Relaxed structures from a DFT study of these cases:
- an O vacancy with added N near the interface of amorphous Al2O3 on amorphous InGaZn4O7
- an O vacancy near the interface of amorphous Al2O3 on amorphous InGaZn4O7

They can include metastable forms and reference structures, such as a clean host or a free molecule. Learned potentials proposed many of the starting structures, and made any amorphous part.

A periodic cell (Al52Ga11In11NO154Zn44, charge +1), relaxed in r2SCAN:
273
Lattice="11 0 0 0 11 0 0 0 25.5228" pbc="T T T"
O 2.174 0.37 0.027
Al 3.617 1.399 0.06
Zn 3.575 4.455 0.077
Zn 0.541 1.364 0.216
O 5.536 3.98 0.188
O 8.555 7.797 0.163
Zn 5.081 8.682 0.339
Al 10.651 4.629 0.37
Zn 2.225 7.007 0.393
Ga 6.633 0.531 0.51
Zn 10.503 7.965 0.46
O 6.98 9.756 0.56
In 7.531 5.842 0.675
O 3.207 8.883 0.792
Zn 8.618 2.309 1.426
O 5.985 7.242 1.399
O 2.982 5.651 1.464
O 3.98 1.894 1.721
O 10.422 1.574 1.848
O 6.877 1.374 2.124
O 7.774 3.982 2.076
O 0.873 7.644 2.104
In 7.737 8.478 2.11
O 10.843 4.509 2.16
In 5.72 3.219 2.286
Zn 4.468 6.554 2.392
Zn 1.35 5.733 2.607
O 8.638 6.607 2.554
Zn 2.385 8.919 2.644
Zn 10.727 10.911 2.807
O 9.545 9.373 2.951
Ga 3.063 0.975 3.063
O 1.684 10.697 3.065
Zn 0.338 2.8 3.173
O 4.884 4.906 3.326
In 8.953 4.837 3.641
Zn 10.501 7.714 3.555
O 3.802 7.929 3.647
O 6.955 9.596 3.655
O 4.407 0.003 3.845
O 2.167 2.45 3.816
Zn 6.315 0.637 3.857
O 5.497 2.535 4.393
O 1.965 5.476 4.464
Zn 5.28 8.964 4.463
Ga 8.656 10.02 4.604
O 10.212 3.375 4.721
In 3.449 3.86 4.665
O 10.299 0.165 4.801
Zn 5.753 5.77 4.84
O 0.944 8.387 4.875
O 9.976 6.318 5.028
Zn 2.626 7.31 5.106
Zn 1.055 10.333 5.193
O 7.579 5.034 5.287
O 7.678 0.442 5.356
O 6.362 7.399 5.588
Zn 4.307 0.524 5.723
In 0.395 4.827 5.759
O 8.938 8.646 5.801
Zn 9.442 1.58 5.903
Ga 8.141 6.873 5.917
O 4.659 4.68 6.106
O 2.456 0.228 6.22
In 6.464 3.258 6.183
O 5.076 9.763 6.231
In 10.768 7.948 6.62
O 1.854 3.57 6.673
O 3.28 7.721 6.871
Zn 6.668 10.795 6.913
Zn 1.519 1.654 6.996
O 5.421 1.461 7.06
O 8.213 2.474 7.129
Zn 5.361 8.147 7.259
O 0.604 6.155 7.445
O 0.8 9.464 7.524
Zn 2.83 9.591 7.456
O 10.725 1.47 7.598
O 8.77 6.893 7.737
Zn 4.694 5.123 7.991
O 6.256 4.03 8.226
Zn 2.362 6.795 8.265
O 6.786 9.622 8.443
Zn 9.707 2.861 8.515
Ga 1.996 3.821 8.529
Zn 4.241 1.158 8.567
O 5.61 6.76 8.561
Zn 0.069 10.836 8.65
Zn 6.984 2.315 8.765
Zn 7.313 5.623 8.85
O 2.606 2.124 8.948
Zn 10.269 5.707 8.945
O 3.873 10.284 8.98
O 3.138 5.098 9.162
In 8.377 8.503 9.152
O 8.806 4.465 9.321
O 0.413 3.975 9.417
O 9.545 10.128 9.72
O 5.675 1.376 9.948
O 2.44 7.689 9.919
O 8.562 2.014 10.03
Zn 5.733 10.214 10.079
O 10.476 7.12 10.258
O 1.2 10.941 10.266
O 7.55 7.078 10.428
Zn 5.539 7.296 10.415
Ga 8.599 0.375 10.846
In 2.874 9.598 10.753
In 2.142 1.676 10.99
Ga 8.446 3.648 11.065
Ga 1.112 7.232 11.074
Zn 3.482 5.107 11.211
O 4.802 8.854 11.315
Ga 5.43 2.454 11.387
O 6.622 3.876 11.352
Zn 0.445 4.356 11.362
Zn 10.811 9.958 11.413
O 7.195 10.382 11.373
O 3.751 3.186 11.701
Zn 9.018 6.912 11.717
O 9.643 4.889 11.803
O 4.958 6.122 11.944
O 3.376 0.319 11.996
O 1.713 5.723 12.064
O 1.213 8.781 12.065
O 9.84 0.429 12.194
O 0.814 2.665 12.234
O 9.419 8.628 12.629
Zn 6.501 5.298 12.747
O 8.482 2.592 12.795
Zn 4.731 7.788 13.02
Zn 7.757 9.51 12.992
O 5.595 1.622 13.155
Ga 10.24 1.983 13.16
Al 4.177 0.436 13.519
O 8.053 6.189 13.539
Zn 9.69 5.196 13.743
Zn 0.02 8.534 13.685
Zn 4.323 3.334 13.891
O 2.994 7.417 13.894
Ga 7.14 2.44 14.022
Al 1.937 5.993 14.023
Zn 1.671 2.578 14.242
O 0.162 6.609 14.188
O 6.356 8.154 14.218
O 6.187 4.045 14.32
O 2.703 4.335 14.253
O 4.261 9.812 14.307
O 0.342 1.158 14.376
O 10.459 3.611 14.393
O 7.161 10.557 14.539
O 3.393 1.433 14.743
O 1.261 9.541 14.86
Al 7.653 7.153 14.983
Al 2.859 8.799 14.955
Al 5.824 9.61 15.257
Al 0.368 10.911 15.538
O 7.939 1.894 15.59
Al 8.165 0.173 15.8
O 9.14 7.719 15.831
O 9.69 10.321 15.82
O 1.705 5.924 15.946
O 4.372 5.699 16.048
Al 0.038 6.681 16.04
O 4.533 3.253 16.127
Al 10.702 3.75 16.105
Al 5.846 4.629 16.09
Al 2.931 4.445 16.169
O 7.062 6.039 16.199
O 1.438 3.208 16.262
O 5.255 0.067 16.416
Al 4.239 1.54 16.411
O 9.967 5.332 16.552
O 3.181 8.344 16.618
O 6.552 8.923 16.77
Al 9.73 8.943 16.95
O 0.709 0.438 17.115
O 0.321 8.162 17.097
O 7.175 3.856 17.239
O 9.873 2.766 17.258
Al 3.536 6.532 17.431
Al 1.392 1.942 17.54
Al 8.066 2.3 17.471
Al 8.302 5.313 17.47
O 7.773 0.289 17.574
O 3.095 1.496 17.76
O 3.056 4.761 17.942
Al 1.911 8.657 17.889
Al 6.116 10.447 17.909
Al 6.395 7.67 18.033
O 5.731 1.939 18.465
O 5.014 6.683 18.48
O 7.706 6.641 18.588
O 9.397 9.487 18.628
O 2.423 7.192 18.659
O 2.355 10.073 18.842
O 1.019 2.96 18.924
O 9.112 4.622 19.047
Al 10.132 3.146 19.143
O 5.822 9.072 19.088
Al 3.367 0.517 19.215
N 5.314 0.631 19.161
O 8.748 1.949 19.168
Al 9.019 0.203 19.296
Al 2.418 4.172 19.444
Al 5.596 3.157 19.759
O 6.365 4.737 20.036
O 0.73 8.485 20.044
Al 9.999 8.563 20.027
O 3.801 3.114 20.132
O 1.117 5.303 20.094
Al 8.184 5.668 20.134
Al 5.153 6.011 20.117
O 10.699 0.302 20.245
Al 2.028 6.963 20.358
O 9.337 7.049 20.437
Al 1.248 10.183 20.399
Al 4.945 8.763 20.604
O 7.785 10.853 20.556
O 3.55 5.65 20.687
O 2.454 0.51 20.771
Al 6.181 0.532 20.913
O 10.509 3.087 20.97
O 3.241 8.411 21.015
O 5.817 7.291 21.17
O 5.849 2.238 21.251
Al 0.56 4.403 21.475
O 9.534 9.233 21.622
O 5.189 10.194 21.561
Al 10.743 1.478 21.68
Al 4.155 2.717 21.904
O 8.361 5.6 21.999
O 2.172 3.797 22.111
O 1.791 6.688 22.163
Al 9.026 7.354 22.168
Al 8.414 10.52 22.224
O 0.958 10.1 22.33
O 9.228 1.171 22.518
Al 2.328 0.371 22.579
Al 3.262 5.403 22.556
O 3.902 1.226 22.829
Al 2.927 8.131 22.782
O 6.823 0.391 22.93
O 4.667 4.164 22.859
O 1.044 1.651 22.96
O 10.758 4.871 22.993
O 7.625 8 22.98
Al 5.956 7.293 23.077
O 4.189 6.905 23.173
O 10.416 7.546 23.278
O 7.539 3.437 23.403
Al 8.923 4.651 23.35
Al 10.621 9.357 23.375
Al 5.028 10.658 23.361
Al 7.891 1.716 23.543
O 3.233 9.903 23.501
Al 0.785 6.405 23.692
Al 1.626 3.315 23.832
O 8.96 9.994 23.885
Al 6.027 4.282 24.002
O 5.737 8.955 24.037
O 2.253 5.158 24.131
O 6.534 5.946 24.18
O 1.906 7.92 24.256
Al 7.702 8.93 24.546
O 3.004 2.804 24.817
Al 2.112 9.626 25.043
O 5.047 0.477 25.07
O 0.363 3.202 25.135
O 9.047 4.786 25.136
O 0.285 9.609 25.091
O 8.002 1.503 25.266
O 0.308 6.199 25.455

A periodic cell (Al52Ga11In11NO154Zn44, net moment 1 μB), relaxed in r2SCAN:
273
Lattice="11 0 0 0 11 0 0 0 25.5228" pbc="T T T"
O 2.127 0.342 0.014
Al 3.575 1.367 0.081
Zn 3.534 4.405 0.071
O 5.493 3.926 0.169
O 8.51 7.744 0.166
Zn 0.509 1.347 0.256
Al 10.62 4.568 0.371
Zn 2.161 6.983 0.45
Zn 5.037 8.632 0.434
Ga 6.608 0.499 0.54
Zn 10.453 7.891 0.497
O 6.966 9.73 0.607
In 7.501 5.795 0.686
O 3.155 8.85 0.818
O 5.964 7.193 1.437
Zn 8.582 2.291 1.452
O 2.951 5.596 1.459
O 3.928 1.885 1.725
O 10.377 1.54 1.855
O 6.843 1.366 2.135
O 7.717 3.967 2.069
O 0.847 7.584 2.092
In 7.717 8.432 2.146
O 10.81 4.454 2.154
In 5.664 3.192 2.306
Zn 4.428 6.5 2.412
O 8.642 6.566 2.534
Zn 1.321 5.66 2.621
Zn 2.336 8.887 2.69
Zn 10.709 10.879 2.824
O 9.529 9.334 2.968
O 1.659 10.676 3.041
Ga 3.033 0.948 3.08
Zn 0.309 2.755 3.195
O 4.85 4.867 3.351
In 8.926 4.802 3.639
Zn 10.491 7.678 3.557
O 3.784 7.9 3.639
O 6.947 9.574 3.678
O 2.138 2.425 3.823
O 4.407 10.959 3.796
Zn 6.323 0.599 3.854
O 5.443 2.48 4.423
O 1.93 5.455 4.472
Zn 5.231 8.979 4.451
Ga 8.654 10.005 4.628
O 10.176 3.346 4.725
In 3.406 3.835 4.719
O 10.291 0.147 4.807
Zn 5.734 5.769 4.845
O 0.953 8.381 4.835
O 9.942 6.319 5.023
Zn 2.612 7.268 5.102
O 7.557 5.014 5.277
Zn 1.042 10.332 5.253
O 7.675 0.441 5.353
O 6.375 7.402 5.568
Zn 4.354 0.618 5.657
In 0.355 4.812 5.781
Zn 9.451 1.594 5.888
Ga 8.15 6.861 5.911
O 8.935 8.657 5.858
O 2.505 0.289 6.146
O 4.667 4.675 6.114
In 6.471 3.258 6.181
O 5.029 9.787 6.223
In 10.796 7.971 6.603
O 1.89 3.589 6.658
O 3.313 7.711 6.837
Zn 6.654 10.804 6.904
Zn 1.548 1.671 6.973
O 5.45 1.474 7.061
O 8.231 2.477 7.134
Zn 5.397 8.148 7.229
Zn 2.959 9.632 7.328
O 0.614 6.189 7.437
O 0.865 9.535 7.41
O 10.754 1.489 7.579
O 8.751 6.849 7.733
Zn 4.715 5.129 7.987
O 6.277 4.036 8.229
Zn 2.386 6.808 8.231
O 6.784 9.616 8.415
Zn 9.742 2.884 8.496
Ga 2.027 3.835 8.517
O 5.631 6.765 8.54
Zn 4.266 1.187 8.559
Zn 0.117 10.845 8.605
Zn 7.026 2.327 8.758
Zn 7.339 5.62 8.825
O 2.626 2.137 8.938
Zn 10.286 5.724 8.924
O 3.899 10.305 8.925
In 8.382 8.497 9.095
O 3.158 5.122 9.157
O 8.836 4.472 9.329
O 0.446 4.008 9.405
O 9.579 10.116 9.667
O 5.726 1.382 9.924
O 2.428 7.71 9.88
O 8.619 2.032 10.043
Zn 5.736 10.23 10.053
O 10.485 7.14 10.248
O 1.206 10.963 10.25
O 7.57 7.089 10.41
Zn 5.57 7.3 10.385
In 2.888 9.611 10.667
Ga 8.617 0.358 10.765
In 2.187 1.691 10.984
Ga 8.487 3.67 11.064
Ga 1.123 7.252 11.052
Zn 3.519 5.123 11.178
O 6.664 3.872 11.329
Zn 0.481 4.385 11.342
O 4.809 8.855 11.252
O 7.224 10.37 11.323
Ga 5.474 2.446 11.374
Zn 10.834 9.964 11.366
O 3.794 3.207 11.645
Zn 9.03 6.943 11.687
O 3.502 0.307 11.835
O 9.683 4.91 11.805
O 4.976 6.146 11.937
O 1.223 8.799 12.048
O 1.749 5.768 12.064
O 9.801 0.38 12.176
O 0.772 2.653 12.173
Zn 6.512 5.285 12.701
O 9.421 8.607 12.694
O 8.508 2.64 12.872
Zn 4.764 7.851 12.958
Zn 7.814 9.63 12.984
O 5.685 1.57 13.11
Ga 10.221 1.948 13.088
Al 4.15 0.532 13.429
O 8.069 6.193 13.496
Zn 9.745 5.261 13.731
Zn 0.056 8.586 13.683
Zn 4.268 3.301 13.856
O 3.056 7.533 13.89
Al 2.041 6.083 13.986
Ga 7.13 2.413 14.058
O 6.374 8.323 14.098
Zn 1.586 2.696 14.162
O 3.223 1.677 14.299
O 6.171 4.043 14.26
O 2.739 4.459 14.264
O 0.273 6.667 14.26
O 4.263 9.972 14.338
O 0.204 1.257 14.428
O 10.589 3.743 14.404
O 7.273 10.601 14.614
Al 7.66 7.289 14.807
O 1.274 9.632 14.835
Al 2.889 8.925 14.941
Al 5.838 9.732 15.223
Al 0.406 0 15.551
O 7.82 1.917 15.728
O 8.99 7.848 15.827
Al 8.209 0.224 15.924
Al 5.89 4.714 15.96
O 1.903 6.051 16.05
O 6.816 6.319 15.989
O 9.759 10.419 15.952
O 4.585 3.274 16.118
Al 10.782 3.77 16.118
O 4.4 5.724 16.063
Al 0.262 6.701 16.076
Al 3.017 4.453 16.157
O 1.521 3.283 16.282
O 5.345 0.221 16.443
O 10.164 5.426 16.614
O 3.166 8.436 16.606
O 6.308 8.9 16.809
Al 4.8 1.809 17.046
O 7.379 4.159 16.982
Al 9.711 8.957 16.954
O 0.916 0.563 17.058
O 0.315 8.195 17.068
O 9.818 2.915 17.26
Al 3.465 6.563 17.382
Al 1.624 2.02 17.539
Al 7.918 2.508 17.517
Al 6.444 7.241 17.456
Al 8.627 5.285 17.553
O 7.753 0.077 17.667
Al 1.895 8.675 17.84
Al 6.089 10.385 17.843
O 3.289 1.536 17.947
O 3.123 4.769 17.963
O 6.104 2.327 18.202
O 7.758 6.576 18.425
O 5.028 6.825 18.426
O 9.422 9.448 18.648
O 2.39 7.226 18.658
O 1.079 2.96 18.924
O 2.137 10.047 18.866
O 8.751 1.916 19.102
Al 10.18 3.073 19.123
O 9.157 4.588 19.144
O 5.227 9.444 19.181
Al 8.924 0.158 19.261
Al 3.262 0.341 19.267
N 5.126 0.013 19.355
Al 2.482 4.223 19.488
Al 5.672 3.138 19.706
O 6.373 4.769 19.998
Al 5.13 6.04 20.021
O 3.885 3.131 20.107
O 1.081 5.299 20.078
Al 8.111 5.636 20.138
Al 9.917 8.54 20.066
O 0.633 8.39 20.154
O 10.629 0.243 20.275
Al 1.921 6.972 20.357
O 9.142 7.076 20.432
Al 1.141 10.112 20.47
O 3.53 5.642 20.626
O 7.733 10.771 20.569
Al 4.776 8.712 20.727
O 2.389 0.421 20.817
O 10.516 3.015 20.946
Al 6.115 0.363 21.008
O 5.851 2.104 21.127
O 5.761 7.289 21.126
O 3.088 8.418 21.066
Al 0.539 4.356 21.444
Al 10.718 1.422 21.691
O 9.496 9.194 21.672
O 5.209 10.011 21.765
Al 4.191 2.653 21.855
O 8.335 5.554 22.009
O 2.162 3.765 22.051
O 1.757 6.62 22.169
Al 8.958 7.315 22.192
Al 8.388 10.485 22.251
O 0.895 10.067 22.39
O 9.202 1.134 22.536
Al 3.237 5.354 22.519
Al 2.302 0.327 22.617
O 3.913 1.166 22.788
O 4.67 4.112 22.804
Al 2.848 8.078 22.825
O 6.794 0.365 22.95
O 1.032 1.627 22.952
O 10.736 4.8 22.971
O 7.562 7.978 22.991
O 4.151 6.875 23.132
Al 5.911 7.266 23.101
Al 8.904 4.593 23.347
O 10.372 7.479 23.278
O 7.503 3.391 23.384
Al 10.566 9.297 23.418
Al 4.987 10.576 23.461
Al 7.867 1.68 23.564
O 3.182 9.859 23.55
Al 0.752 6.337 23.697
Al 1.613 3.272 23.804
O 8.908 9.953 23.919
Al 5.992 4.24 23.997
O 2.237 5.093 24.102
O 5.699 8.882 24.139
O 6.485 5.907 24.177
O 1.856 7.858 24.284
Al 7.648 8.889 24.584
O 3 2.75 24.772
O 5.008 0.434 25.111
O 0.357 3.163 25.123
O 9.017 4.727 25.126
O 0.235 9.538 25.125
Al 2.056 9.585 25.079
O 7.966 1.478 25.283
O 0.273 6.134 25.449

A periodic cell (Al52Ga11In11NO154Zn44, charge -1), relaxed in r2SCAN:
273
Lattice="11 0 0 0 11 0 0 0 25.5228" pbc="T T T"
O 2.177 0.323 0.042
Zn 3.586 4.408 0.034
Al 3.615 1.36 0.075
Zn 0.551 1.341 0.193
O 5.539 3.927 0.171
O 8.556 7.752 0.192
Al 10.692 4.6 0.343
Zn 2.289 6.952 0.315
Zn 10.523 7.908 0.435
Zn 5.085 8.642 0.404
Ga 6.678 0.529 0.503
In 7.537 5.829 0.631
O 7.031 9.76 0.609
O 3.201 8.834 0.793
O 2.999 5.614 1.438
Zn 8.636 2.344 1.473
O 6.019 7.205 1.459
O 3.945 1.904 1.729
O 10.441 1.578 1.852
O 6.875 1.394 2.131
O 7.756 4.026 2.079
O 10.855 4.492 2.136
O 0.856 7.615 2.096
In 7.754 8.466 2.133
In 5.699 3.213 2.277
Zn 4.457 6.531 2.393
Zn 1.355 5.73 2.568
O 8.738 6.648 2.618
Zn 2.343 8.897 2.616
Zn 10.728 10.916 2.813
O 9.537 9.398 2.97
Ga 3.046 0.96 3.064
O 1.676 10.681 3.065
Zn 0.345 2.805 3.166
O 4.868 4.889 3.336
Zn 10.46 7.686 3.521
O 3.787 7.92 3.626
In 8.948 4.844 3.651
O 6.947 9.587 3.672
Zn 6.319 0.623 3.84
O 2.158 2.438 3.825
O 4.411 10.99 3.818
O 5.476 2.518 4.399
O 1.946 5.47 4.442
Zn 5.248 8.974 4.445
Ga 8.652 10.028 4.615
O 10.203 3.384 4.706
In 3.427 3.855 4.674
O 10.29 0.178 4.811
Zn 5.735 5.771 4.844
O 0.916 8.374 4.843
O 9.951 6.311 5.083
Zn 2.599 7.307 5.076
Zn 1.03 10.323 5.223
O 7.558 5.027 5.28
O 7.667 0.451 5.358
O 6.357 7.399 5.585
Zn 4.321 0.57 5.687
In 0.383 4.835 5.759
O 8.922 8.656 5.819
Zn 9.444 1.591 5.914
Ga 8.132 6.873 5.929
O 4.647 4.676 6.103
O 2.467 0.268 6.162
In 6.46 3.255 6.177
O 5.038 9.775 6.213
In 10.76 7.957 6.604
O 1.848 3.594 6.654
O 3.276 7.724 6.829
Zn 6.645 10.8 6.905
Zn 1.537 1.661 7.007
O 5.42 1.472 7.051
O 8.217 2.492 7.133
Zn 5.377 8.164 7.255
O 0.59 6.176 7.439
O 0.807 9.523 7.422
Zn 2.878 9.616 7.369
O 10.726 1.5 7.587
O 8.74 6.894 7.75
Zn 4.688 5.124 7.987
O 6.257 4.044 8.21
Zn 2.364 6.801 8.224
O 6.755 9.595 8.406
Zn 9.719 2.881 8.537
Ga 1.991 3.838 8.518
O 5.6 6.761 8.545
Zn 4.248 1.191 8.577
Zn 0.077 10.847 8.614
Zn 6.998 2.347 8.774
O 2.569 2.115 8.871
Zn 7.308 5.63 8.853
Zn 10.248 5.733 8.94
O 3.864 10.304 8.917
O 3.123 5.129 9.13
In 8.347 8.512 9.177
O 8.799 4.476 9.342
O 0.404 4.011 9.398
O 9.538 10.146 9.653
O 2.357 7.731 9.85
O 5.705 1.387 9.93
O 8.563 2.044 10.05
Zn 5.694 10.222 10.057
O 1.172 10.966 10.241
O 10.432 7.147 10.252
O 7.531 7.068 10.431
Zn 5.527 7.269 10.408
In 2.849 9.607 10.678
Ga 8.572 0.369 10.787
In 2.145 1.696 10.965
Ga 8.421 3.676 11.099
Ga 1.077 7.264 11.054
Zn 3.467 5.102 11.229
O 4.766 8.838 11.239
O 6.599 3.905 11.337
O 7.215 10.302 11.283
Ga 5.406 2.474 11.379
Zn 0.41 4.403 11.359
Zn 10.788 9.979 11.396
O 3.701 3.179 11.463
Zn 8.98 6.935 11.746
O 3.487 0.312 11.798
O 9.608 4.928 11.835
O 4.937 6.131 11.948
O 1.702 5.766 12.033
O 1.2 8.815 12.037
O 0.723 2.667 12.136
O 9.781 0.431 12.152
O 9.416 8.654 12.615
Zn 6.461 5.288 12.782
O 8.448 2.634 12.862
Zn 4.734 7.843 12.98
Zn 7.741 9.559 12.992
O 5.638 1.608 13.103
Ga 10.183 1.984 13.11
Al 4.122 0.523 13.4
O 8.003 6.224 13.588
Zn 0.01 8.585 13.685
Zn 9.659 5.258 13.792
O 3.003 7.52 13.862
Al 1.996 6.058 14.013
Ga 7.112 2.393 14.102
Zn 1.576 2.68 14.13
Zn 4.319 3.241 14.111
O 6.355 8.325 14.055
O 2.728 4.414 14.206
O 0.199 6.662 14.191
O 3.194 1.652 14.274
O 6.184 4.046 14.334
O 4.225 9.968 14.306
O 0.221 1.219 14.363
O 10.523 3.7 14.38
O 7.226 10.637 14.556
O 1.239 9.615 14.83
Al 2.858 8.908 14.93
Al 7.557 7.302 14.956
Al 5.794 9.776 15.228
Al 0.358 10.994 15.534
O 7.819 1.878 15.741
O 9.039 7.812 15.816
O 1.791 5.991 15.942
O 9.71 10.395 15.92
Al 8.124 0.164 15.953
O 4.33 5.675 15.999
Al 0.158 6.701 16.021
Al 10.765 3.74 16.102
Al 2.943 4.445 16.144
Al 5.89 4.754 16.066
O 1.5 3.244 16.247
O 4.592 3.221 16.179
O 6.786 6.346 16.18
O 5.383 0.162 16.488
O 10.114 5.385 16.564
O 3.17 8.407 16.579
O 6.346 8.864 16.642
O 0.857 0.581 17.027
O 7.381 4.112 17.004
O 0.31 8.165 17.047
Al 9.715 8.953 16.962
Al 4.834 1.73 17.121
O 9.824 2.882 17.249
Al 3.537 6.504 17.412
Al 1.631 1.992 17.536
Al 7.937 2.466 17.532
Al 8.615 5.243 17.568
O 7.753 0.022 17.701
Al 6.499 7.414 17.767
Al 1.89 8.637 17.808
O 3.278 1.488 17.941
O 3.05 4.746 17.923
Al 6.105 10.161 17.976
O 6.147 2.283 18.238
O 5.043 6.583 18.414
O 7.848 6.512 18.5
O 2.418 7.204 18.62
O 9.487 9.435 18.662
O 2.048 10.042 18.802
O 1.093 2.944 18.917
O 8.784 1.891 19.1
Al 10.207 3.037 19.121
O 6.322 8.699 19.057
Al 3.287 0.235 19.23
O 9.208 4.543 19.151
Al 8.926 0.132 19.263
N 4.992 10.746 19.367
Al 2.514 4.206 19.487
Al 5.732 3.124 19.723
O 3.939 3.138 20.103
O 6.437 4.731 20.059
O 1.141 5.301 20.08
Al 8.179 5.624 20.145
Al 5.197 6.026 20.091
Al 9.974 8.513 20.074
O 0.698 8.384 20.195
O 10.642 0.246 20.282
Al 2.038 6.989 20.338
Al 5.088 8.876 20.41
Al 1.138 10.131 20.429
O 9.288 7.014 20.465
O 3.576 5.612 20.63
O 7.755 10.86 20.603
Al 6.047 0.322 20.765
O 2.395 0.409 20.78
O 3.332 8.402 20.95
O 10.554 3.003 20.961
O 5.897 2.052 21.129
O 5.833 7.259 21.174
Al 0.572 4.356 21.424
Al 10.756 1.407 21.699
O 9.495 9.201 21.661
Al 4.266 2.628 21.833
O 5.434 9.969 21.777
O 8.369 5.556 22.032
O 2.19 3.774 22.056
O 1.851 6.661 22.139
Al 9.008 7.316 22.193
Al 8.369 10.504 22.27
O 0.932 10.082 22.381
Al 3.294 5.357 22.5
Al 2.363 0.316 22.567
O 9.256 1.134 22.576
Al 3.007 8.108 22.718
O 3.962 1.158 22.77
O 4.716 4.086 22.809
O 1.085 1.615 22.966
O 10.795 4.824 22.965
Al 5.96 7.281 23.039
O 7.632 7.958 23.029
O 6.877 0.346 23.167
O 4.212 6.847 23.163
Al 8.967 4.599 23.342
O 10.43 7.497 23.278
O 7.567 3.396 23.416
Al 10.607 9.316 23.383
Al 5.114 10.6 23.421
O 3.266 9.873 23.504
Al 7.942 1.686 23.61
Al 0.827 6.38 23.644
Al 1.66 3.267 23.778
O 8.976 9.943 23.929
Al 6.045 4.242 23.982
O 2.296 5.107 24.096
O 6.522 5.909 24.191
O 1.95 7.888 24.209
O 5.763 8.871 24.153
Al 7.693 8.901 24.576
O 3.03 2.745 24.779
Al 2.126 9.579 25.012
O 5.048 0.432 25.134
O 0.403 3.175 25.113
O 9.082 4.761 25.13
O 0.303 9.543 25.103
O 8.076 1.524 25.338
O 0.362 6.162 25.424
